Relaxed crystal structures

Bi3O4Cl (C2/c), relaxed in PBE:
{"group": "C2/c", "cell": {"a": 19.74, "b": 5.795, "c": 5.823, "beta": 107}, "sites": [["Bi", "4e", 0, 0.7003, 0.25], ["Bi", "8f", 0.1445, 0.2009, 0.447], ["O", "8f", 0.0654, 0.431, 0.49], ["O", "8f", 0.091, 0.0402, 0.1121], ["Cl", "4c", 0.25, 0.25, 0]]}

LaBi2O4Cl (C2/c), relaxed in PBE:
{"group": "C2/c", "cell": {"a": 19.547, "b": 5.857, "c": 5.819, "beta": 108}, "sites": [["La", "4e", 0, 0.7261, 0.25], ["Bi", "8f", 0.1437, 0.2058, 0.4516], ["O", "8f", 0.0704, 0.4368, 0.5059], ["O", "8f", 0.0848, 0.0342, 0.1144], ["Cl", "4c", 0.25, 0.25, 0]]}

WO2Cl2 (Fmm2), relaxed in PBE:
{"group": "Fmm2", "cell": {"a": 5.502, "b": 15.738, "c": 5.53}, "sites": [["W", "4a", 0, 0, 0], ["O", "8d", 0.246, 0, 0.2067], ["Cl", "8c", 0, 0.1443, 0.9262]]}

CrO2Cl2 (Fmm2), relaxed in PBE:
{"group": "Fmm2", "cell": {"a": 9.079, "b": 12.694, "c": 5.733}, "sites": [["Cr", "4a", 0, 0, 0], ["O", "8d", 0.1408, 0, 0.1594], ["Cl", "8c", 0, 0.1381, 0.7916]]}

CrO2Cl2 (Pmmn), relaxed in PBE:
{"group": "Pmmn", "origin": 2, "cell": {"a": 8.196, "b": 7.707, "c": 5.346}, "sites": [["Cr", "2a", 0.25, 0.25, 0.1575], ["O", "4f", 0.4063, 0.25, 0.3279], ["Cl", "4e", 0.25, 0.4766, -0.0671]]}
